Relaxed crystal structures

NaAg3O2 (Ibam), relaxed in PBE:
{"group": "Ibam", "cell": {"a": 6.271, "b": 10.523, "c": 6.032}, "sites": [["Na", "4a", 0, 0, 0.25], ["Ag", "4d", 0.5, 0, 0], ["Ag", "8e", 0.25, 0.25, 0.25], ["O", "8j", 0.2146, 0.1105, 0]]}

Na2PtO3 (C2/c), relaxed in PBE:
{"group": "C2/c", "cell": {"a": 5.756, "b": 9.473, "c": 5.458, "beta": 111.43}, "sites": [["Pt", "4e", 0, 0.0845, 0.25], ["Na", "4e", 0, 0.4148, 0.25], ["Na", "4e", 0, 0.7392, 0.25], ["O", "4d", 0.25, 0.25, 0.5], ["O", "8f", 0.1964, 0.0694, 0.0026]]}
